Relaxed structures from a DFT study of Al(C2H5)3 adsorbed on Al/Ni-terminated NiAl(110) precovered with 2.1 CH2CHCH2 per nm²

They can include metastable forms and reference structures, such as a clean host or a free molecule. Learned potentials proposed many of the starting structures, and made any amorphous part.

A slab (Al33C12H25Ni32), relaxed in rev-vdW-DF2 with the first 32 atoms held:
102
Lattice="9.9787 0 0 -3.3262 9.408 0 0 0 25" pbc="T T F"
Ni 0 0 6
Al 2.495 0 6
Ni 4.989 0 6
Al 7.484 0 6
Al -0.832 2.352 6
Ni 1.663 2.352 6
Al 4.158 2.352 6
Ni 6.652 2.352 6
Ni -1.663 4.704 6
Al 0.832 4.704 6
Ni 3.326 4.704 6
Al 5.821 4.704 6
Al -2.495 7.056 6
Ni 0 7.056 6
Al 2.495 7.056 6
Ni 4.989 7.056 6
Al 0.832 1.176 8.037
Ni 3.326 1.176 8.037
Al 5.821 1.176 8.037
Ni 8.316 1.176 8.037
Ni 0 3.528 8.037
Al 2.495 3.528 8.037
Ni 4.989 3.528 8.037
Al 7.484 3.528 8.037
Al -0.832 5.88 8.037
Ni 1.663 5.88 8.037
Al 4.158 5.88 8.037
Ni 6.653 5.88 8.037
Ni -1.663 8.232 8.037
Al 0.832 8.232 8.037
Ni 3.326 8.232 8.037
Al 5.821 8.232 8.037
Ni 4.989 0.031 10.001
Ni 1.661 2.362 10.016
Al 4.155 2.379 10.011
Ni 3.328 4.713 10.032
Al 5.809 4.7 10.025
Al 2.493 7.073 10.008
Ni 4.991 7.055 10.015
Al 7.497 0.013 10.069
Ni 6.66 2.335 10.053
Al 9.131 2.326 10.078
Ni -1.637 4.694 10.109
Al 0.823 4.687 10.109
Al -2.471 7.072 10.117
Al -0.838 9.376 10.069
Ni 6.645 9.401 10.082
Ni -0.036 7.023 10.151
Ni 3.343 1.26 11.912
Ni 6.599 5.831 11.938
Ni 1.742 5.967 11.921
Al 0.905 1.18 12.022
Ni 4.945 3.527 12.009
Ni 3.302 8.22 11.954
Al 5.754 1.189 12.098
Ni -0.028 3.378 12.102
Al 7.389 3.532 12.066
Al 5.8 8.193 12.097
Al 0.858 8.288 12.064
Ni 8.223 1.132 12.197
Al 2.49 3.579 12.156
Al 4.163 5.891 12.178
Ni -1.674 8.307 12.239
Al -0.802 5.799 12.265
C 8.49 2.14 14.12
C -0.171 2.78 14.064
C 8.271 0.75 14.242
C -0.791 7.713 14.235
C -0.666 6.258 14.285
C -2.005 8.42 14.31
H 7.642 2.796 14.367
H 1.935 4.056 14.414
H 0.126 8.302 14.39
H 0.629 2.14 14.469
H 1.369 0.052 14.643
H 9.107 0.125 14.56
H 7.3 0.4 14.596
H 5.219 0.759 14.626
H -0.134 3.752 14.573
H 7.092 7.865 14.643
Al 4.554 3.348 14.651
H 0.31 5.919 14.661
H 6.859 4.601 14.794
H -1.499 5.764 14.804
H 3.56 1.041 15.098
C 2.775 4.222 15.114
H 2.935 5.317 15.069
H 5.175 6.471 15.106
C 4.593 1.415 15.262
C 6.013 4.479 15.492
C 5.56 5.87 15.952
H 6.414 3.916 16.358
H 6.375 6.452 16.42
C 2.318 3.804 16.522
H 2.115 2.722 16.579
C 5.006 1.217 16.73
H 4.745 5.813 16.691
H 1.397 4.324 16.842
H 6.058 1.504 16.888
H 4.902 0.17 17.064
H 3.089 4.023 17.279
H 4.403 1.835 17.413

A slab (Al33C12H25Ni32), relaxed in rev-vdW-DF2 with the first 32 atoms held:
102
Lattice="9.9787 0 0 -3.3262 9.408 0 0 0 25" pbc="T T F"
Ni 0 0 6
Al 2.495 0 6
Ni 4.989 0 6
Al 7.484 0 6
Al -0.832 2.352 6
Ni 1.663 2.352 6
Al 4.158 2.352 6
Ni 6.652 2.352 6
Ni -1.663 4.704 6
Al 0.832 4.704 6
Ni 3.326 4.704 6
Al 5.821 4.704 6
Al -2.495 7.056 6
Ni 0 7.056 6
Al 2.495 7.056 6
Ni 4.989 7.056 6
Al 0.832 1.176 8.037
Ni 3.326 1.176 8.037
Al 5.821 1.176 8.037
Ni 8.316 1.176 8.037
Ni 0 3.528 8.037
Al 2.495 3.528 8.037
Ni 4.989 3.528 8.037
Al 7.484 3.528 8.037
Al -0.832 5.88 8.037
Ni 1.663 5.88 8.037
Al 4.158 5.88 8.037
Ni 6.653 5.88 8.037
Ni -1.663 8.232 8.037
Al 0.832 8.232 8.037
Ni 3.326 8.232 8.037
Al 5.821 8.232 8.037
Al -0.824 2.356 10.044
Al 4.169 2.38 10.023
Ni 6.661 2.367 10.016
Ni 3.317 4.723 10.029
Al 5.823 4.691 10.02
Ni 8.299 4.701 10.026
Ni 4.972 7.033 10.02
Ni 1.672 9.403 10.039
Ni 0.023 0.017 10.143
Ni 1.661 2.347 10.067
Al 0.848 4.726 10.061
Ni -0.001 7.046 10.069
Al -2.495 7.07 10.089
Al 2.488 7.07 10.107
Al -0.872 9.394 10.113
Al 4.139 9.377 10.06
Ni 8.301 1.179 11.907
Ni 3.373 1.265 11.916
Ni -0.011 3.556 11.947
Ni 5.024 3.573 12.017
Ni 6.604 5.796 11.966
Al 5.769 8.193 12.046
Al 0.759 8.312 12.036
Al 5.813 1.243 12.07
Al 2.502 3.564 12.11
Al -0.857 5.838 12.075
Al 4.177 5.842 12.064
Ni 1.663 5.923 12.148
Al 7.498 3.494 12.214
Ni 3.28 8.275 12.227
Al 0.816 1.254 12.293
Ni -1.696 8.116 12.255
C 1.925 6.279 14.155
C 2.255 7.702 14.156
C 0.968 0.797 14.329
C -1.364 7.862 14.312
C 3.541 8.28 14.283
H 1.419 8.396 14.335
C -2.454 8.754 14.273
H -0.407 3.858 14.374
H 6.526 8.322 14.426
Al 5.89 3.767 14.621
H 2.712 5.639 14.576
H 0.96 6.045 14.62
H -1.567 6.827 14.602
H 4.356 7.639 14.627
H 3.601 9.314 14.633
H 1.94 1.168 14.679
H 7.949 2.003 14.652
H -0.419 8.261 14.687
H 0.128 1.287 14.833
H 4.686 1.44 14.755
H 3.516 2.739 14.8
H 6.188 6.321 14.906
C 7.718 2.974 15.13
C 4.491 2.428 15.22
C -0.985 3.793 15.319
C 5.693 5.548 15.522
H 4.618 5.807 15.509
H -1.198 4.828 15.633
H 7.322 2.704 16.136
H -0.305 3.36 16.074
C 4.385 2.29 16.746
H 3.628 1.544 17.048
C 6.199 5.639 16.973
H 7.274 5.417 17.052
H 5.338 1.979 17.203
H 4.098 3.244 17.217
H 6.046 6.642 17.409
H 5.681 4.923 17.628

A slab (Al33C12H25Ni32), relaxed in rev-vdW-DF2 with the first 32 atoms held:
102
Lattice="9.9787 0 0 -3.3262 9.408 0 0 0 25" pbc="T T F"
Ni 0 0 6
Al 2.495 0 6
Ni 4.989 0 6
Al 7.484 0 6
Al -0.832 2.352 6
Ni 1.663 2.352 6
Al 4.158 2.352 6
Ni 6.652 2.352 6
Ni -1.663 4.704 6
Al 0.832 4.704 6
Ni 3.326 4.704 6
Al 5.821 4.704 6
Al -2.495 7.056 6
Ni 0 7.056 6
Al 2.495 7.056 6
Ni 4.989 7.056 6
Al 0.832 1.176 8.037
Ni 3.326 1.176 8.037
Al 5.821 1.176 8.037
Ni 8.316 1.176 8.037
Ni 0 3.528 8.037
Al 2.495 3.528 8.037
Ni 4.989 3.528 8.037
Al 7.484 3.528 8.037
Al -0.832 5.88 8.037
Ni 1.663 5.88 8.037
Al 4.158 5.88 8.037
Ni 6.653 5.88 8.037
Ni -1.663 8.232 8.037
Al 0.832 8.232 8.037
Ni 3.326 8.232 8.037
Al 5.821 8.232 8.037
Ni 4.995 0 10.014
Al -0.809 2.356 10.007
Ni 1.694 2.366 9.997
Al 4.186 2.36 10.024
Ni 6.666 2.354 10.022
Ni -1.664 4.707 10.018
Al 5.822 4.689 10.029
Al 0.845 4.722 10.075
Ni 3.312 4.703 10.059
Ni -0.009 7.045 10.075
Al 2.475 7.033 10.081
Al -2.491 7.077 10.121
Ni 4.97 7.072 10.109
Al -0.858 9.395 10.07
Al 4.144 9.391 10.101
Ni 6.638 9.36 10.145
Ni 3.396 1.219 11.929
Ni 8.376 1.267 11.91
Ni 0.002 3.503 11.955
Ni 5.029 3.502 12.028
Ni 6.62 5.804 11.957
Al 0.806 8.296 12.015
Al 0.881 1.222 12.059
Al 5.868 1.188 12.133
Al 2.529 3.468 12.108
Al -0.85 5.845 12.101
Al 4.186 5.796 12.069
Ni 3.193 8.176 12.106
Al 7.505 3.521 12.153
Ni 1.665 5.792 12.207
Ni -1.595 8.233 12.23
Al 5.736 8.234 12.248
C 2.564 6.42 14.128
C 2.715 7.876 14.078
C -2.443 8.882 14.213
C 1.329 5.743 14.254
C -1.399 7.943 14.3
C 6.106 8.576 14.256
H 1.166 0.526 14.364
H 3.475 5.843 14.366
H 3.338 1.156 14.541
H 6.448 5.821 14.462
H 1.838 8.408 14.481
H 8.821 0.017 14.59
H 1.324 4.712 14.61
H 0.462 6.322 14.577
H -1.655 6.931 14.629
H 3.618 8.247 14.578
H -0.429 8.314 14.641
H 7.854 2.045 14.675
Al 5.599 3.377 14.717
H 6.534 0.887 14.811
H 5.865 7.66 14.807
H 2.992 3.616 15.11
C 6.877 1.874 15.165
C 6.484 5.094 15.295
H 7.561 4.852 15.414
C 3.421 1.546 15.578
C 3.808 3.024 15.558
H 4.182 0.931 16.087
H 2.458 1.351 16.083
H 4.879 6.011 16.484
H 3.898 3.401 16.596
C 5.94 5.724 16.585
C 7.061 1.84 16.693
H 6.492 6.631 16.892
H 7.758 1.045 17.016
H 7.467 2.793 17.069
H 6.109 1.665 17.22
H 5.99 5.019 17.43

A slab (Al33C12H25Ni32), relaxed in rev-vdW-DF2 with the first 32 atoms held:
102
Lattice="9.9787 0 0 -3.3262 9.408 0 0 0 25" pbc="T T F"
Ni 0 0 6
Al 2.495 0 6
Ni 4.989 0 6
Al 7.484 0 6
Al -0.832 2.352 6
Ni 1.663 2.352 6
Al 4.158 2.352 6
Ni 6.652 2.352 6
Ni -1.663 4.704 6
Al 0.832 4.704 6
Ni 3.326 4.704 6
Al 5.821 4.704 6
Al -2.495 7.056 6
Ni 0 7.056 6
Al 2.495 7.056 6
Ni 4.989 7.056 6
Al 0.832 1.176 8.037
Ni 3.326 1.176 8.037
Al 5.821 1.176 8.037
Ni 8.316 1.176 8.037
Ni 0 3.528 8.037
Al 2.495 3.528 8.037
Ni 4.989 3.528 8.037
Al 7.484 3.528 8.037
Al -0.832 5.88 8.037
Ni 1.663 5.88 8.037
Al 4.158 5.88 8.037
Ni 6.653 5.88 8.037
Ni -1.663 8.232 8.037
Al 0.832 8.232 8.037
Ni 3.326 8.232 8.037
Al 5.821 8.232 8.037
Al 2.488 0 10.049
Al 0.842 4.733 10.044
Ni 3.317 4.731 10.045
Ni 8.303 4.691 10.004
Ni 4.974 7.017 10.002
Al 7.47 7.039 10.009
Ni 1.67 9.397 10.035
Al 7.52 0.009 10.057
Ni 6.675 2.348 10.052
Al 9.151 2.314 10.11
Ni 1.668 2.36 10.057
Al 4.199 2.409 10.063
Al 5.8 4.658 10.103
Al 2.468 7.034 10.067
Ni 0.021 7.068 10.093
Ni 0.016 0.029 10.151
Ni 3.369 1.224 11.887
Ni 0.046 3.574 11.918
Ni -1.686 8.141 11.914
Ni 3.324 8.214 11.906
Al 5.818 1.174 12.032
Ni 6.658 5.849 12
Al 2.532 3.545 12.066
Al 7.551 3.521 12.085
Al -0.86 5.847 12.09
Al 4.175 5.887 12.104
Al 5.819 8.148 12.065
Ni 8.248 1.108 12.222
Al 0.916 1.179 12.248
Ni 1.655 5.856 12.166
Al 0.797 8.301 12.193
Ni 5.074 3.539 12.458
C 9.121 0.57 14.225
C 1.301 6.057 14.235
C 0.48 1.153 14.285
C 7.908 1.272 14.289
Al 6.044 4.994 14.273
H 2.963 2.022 14.394
C 1.49 7.467 14.395
H 2.529 7.819 14.447
C 0.49 8.447 14.408
H 5.738 8.887 14.358
H 5.408 1.978 14.49
C 4.917 2.964 14.496
H 7.019 0.695 14.56
H 2.125 5.447 14.613
H 0.332 5.668 14.563
H -0.55 8.162 14.574
H 4.081 0.061 14.68
H 0.491 2.189 14.653
H 7.918 2.3 14.653
H 1.21 0.528 14.816
H -1.411 4.361 14.805
H 3.958 6.53 14.787
H 2.887 3.704 14.931
C 3.483 2.782 14.997
C 4.852 6.211 15.346
H 5.474 3.426 15.35
C 7.709 4.715 15.406
H -1.853 6.87 15.413
H 5.462 7.132 15.439
H 3.455 2.453 16.053
C -1.898 6.025 16.12
H 7.536 3.928 16.165
H -0.919 5.972 16.627
H 3.721 4.907 16.705
C 4.448 5.732 16.748
H 7.335 6.294 16.881
H 5.314 5.363 17.322
H 3.984 6.535 17.346

A slab (Al33C12H25Ni32), relaxed in rev-vdW-DF2 with the first 32 atoms held:
102
Lattice="9.9787 0 0 -3.3262 9.408 0 0 0 25" pbc="T T F"
Ni 0 0 6
Al 2.495 0 6
Ni 4.989 0 6
Al 7.484 0 6
Al -0.832 2.352 6
Ni 1.663 2.352 6
Al 4.158 2.352 6
Ni 6.652 2.352 6
Ni -1.663 4.704 6
Al 0.832 4.704 6
Ni 3.326 4.704 6
Al 5.821 4.704 6
Al -2.495 7.056 6
Ni 0 7.056 6
Al 2.495 7.056 6
Ni 4.989 7.056 6
Al 0.832 1.176 8.037
Ni 3.326 1.176 8.037
Al 5.821 1.176 8.037
Ni 8.316 1.176 8.037
Ni 0 3.528 8.037
Al 2.495 3.528 8.037
Ni 4.989 3.528 8.037
Al 7.484 3.528 8.037
Al -0.832 5.88 8.037
Ni 1.663 5.88 8.037
Al 4.158 5.88 8.037
Ni 6.653 5.88 8.037
Ni -1.663 8.232 8.037
Al 0.832 8.232 8.037
Ni 3.326 8.232 8.037
Al 5.821 8.232 8.037
Ni 1.645 2.364 10.01
Al 4.162 2.384 10.018
Ni 3.316 4.718 10.023
Al 5.801 4.718 10.027
Ni 8.309 4.675 10.042
Al 2.487 7.066 10.044
Ni 4.994 7.058 10.017
Ni 4.971 0.001 10.057
Al 7.494 0.034 10.067
Al 9.14 2.339 10.107
Ni 6.665 2.356 10.057
Al 0.804 4.689 10.057
Al -2.488 7.067 10.097
Ni -0.001 7.096 10.138
Al -0.847 9.377 10.102
Ni 6.636 9.401 10.064
Ni 3.35 1.273 11.904
Ni 1.641 5.875 11.919
Ni 3.329 8.253 11.936
Al 0.895 1.169 12.019
Ni 4.972 3.597 12.012
Ni 6.574 5.842 11.988
Al 5.773 1.212 12.081
Al 2.491 3.548 12.111
Al 7.405 3.565 12.075
Al -0.87 5.857 12.062
Al 5.767 8.218 12.093
Ni 8.269 1.195 12.22
Ni -0.016 3.501 12.16
Al 4.105 5.908 12.153
Ni -1.752 8.231 12.235
Al 0.888 8.26 12.281
C 8.567 2.398 14.159
C -0.127 3.087 14.165
C 8.36 1.001 14.281
H 7.684 3.032 14.346
C -0.81 7.787 14.321
C 0.57 8.222 14.349
C -1.934 8.633 14.299
H 2.455 5.202 14.446
H 6.94 6.068 14.509
H -1.007 6.719 14.49
H 1.555 0.269 14.589
H 9.196 0.396 14.632
H 7.387 0.66 14.642
H 5.525 1.8 14.644
H 0.705 2.484 14.558
H -2.877 8.203 14.645
H -0.145 4.067 14.655
Al 5.003 4.382 14.666
H 0.725 9.247 14.711
H 1.277 7.503 14.779
C 3.292 5.393 15.147
H 3.467 6.485 15.09
H 3.902 2.11 15.22
C 4.947 2.466 15.314
C 6.61 5.408 15.335
H 7.471 4.738 15.526
H 5.512 6.961 16.436
H 2.612 3.931 16.641
C 2.843 5.007 16.57
C 6.344 6.254 16.591
C 5.455 2.308 16.756
H 6.5 2.646 16.854
H 1.935 5.554 16.881
H 7.222 6.85 16.899
H 5.419 1.261 17.105
H 3.618 5.222 17.321
H 4.859 2.904 17.465
H 6.069 5.624 17.452

A slab (Al33C12H25Ni32), relaxed in rev-vdW-DF2 with the first 32 atoms held:
102
Lattice="9.9787 0 0 -3.3262 9.408 0 0 0 25" pbc="T T F"
Ni 0 0 6
Al 2.495 0 6
Ni 4.989 0 6
Al 7.484 0 6
Al -0.832 2.352 6
Ni 1.663 2.352 6
Al 4.158 2.352 6
Ni 6.652 2.352 6
Ni -1.663 4.704 6
Al 0.832 4.704 6
Ni 3.326 4.704 6
Al 5.821 4.704 6
Al -2.495 7.056 6
Ni 0 7.056 6
Al 2.495 7.056 6
Ni 4.989 7.056 6
Al 0.832 1.176 8.037
Ni 3.326 1.176 8.037
Al 5.821 1.176 8.037
Ni 8.316 1.176 8.037
Ni 0 3.528 8.037
Al 2.495 3.528 8.037
Ni 4.989 3.528 8.037
Al 7.484 3.528 8.037
Al -0.832 5.88 8.037
Ni 1.663 5.88 8.037
Al 4.158 5.88 8.037
Ni 6.653 5.88 8.037
Ni -1.663 8.232 8.037
Al 0.832 8.232 8.037
Ni 3.326 8.232 8.037
Al 5.821 8.232 8.037
Ni 4.999 0.022 10.005
Ni 6.67 2.324 10.039
Ni 1.664 2.379 10.032
Al 4.164 2.368 10.017
Ni 3.322 4.718 10.026
Al 5.802 4.691 10.012
Ni 4.975 7.049 10.013
Al 2.49 7.074 10.026
Ni 6.64 9.395 10.05
Al 7.493 0.009 10.076
Al -0.833 2.354 10.089
Ni -1.647 4.714 10.108
Al 0.813 4.686 10.111
Ni -0.037 7.03 10.146
Al -2.482 7.071 10.117
Al -0.828 9.383 10.069
Ni 3.373 1.251 11.932
Ni 6.548 5.808 11.923
Ni 1.712 5.95 11.936
Al 0.893 1.155 11.976
Ni 4.969 3.523 11.976
Al 7.405 3.537 12.05
Ni 3.317 8.224 11.982
Al 5.806 1.171 12.146
Ni 8.314 1.184 12.139
Al 2.509 3.564 12.117
Al 5.784 8.2 12.083
Al 0.867 8.286 12.083
Ni 0.003 3.412 12.209
Al -0.824 5.837 12.244
Al 4.14 5.879 12.201
Ni -1.688 8.316 12.209
C 8.501 1.544 14.16
C -0.915 2.891 14.177
C 0.472 3.202 14.227
C -1.087 7.714 14.225
C -2.217 8.552 14.228
C -1.14 6.251 14.257
H 8.368 3.706 14.419
H 1.179 2.399 14.47
H 0.779 4.202 14.544
H 7.844 5.874 14.543
H 6.803 8.113 14.53
H -0.121 8.18 14.456
H 1.254 0.175 14.557
H 9.159 0.776 14.582
H 7.506 1.482 14.615
H -0.354 5.811 14.884
H 3.373 1.391 14.969
H 1.832 6.369 15.029
H 3.531 4.516 15.209
H 3.334 7.042 15.65
C 2.525 6.329 15.888
C 3.595 1.303 16.048
C 3.04 4.901 16.125
H 3.949 0.271 16.222
H 4.452 1.973 16.231
H 1.551 0.97 16.752
Al 1.756 3.549 16.798
H 1.984 6.725 16.763
C 2.388 1.673 16.926
H 3.859 4.923 16.874
H 8.689 2.525 16.973
H -0.392 4.924 17.124
C 0.073 4.094 17.687
C -0.953 2.973 17.922
H 2.649 1.515 17.992
H 8.124 3.328 18.448
H -0.529 2.154 18.524
H 0.354 4.548 18.658
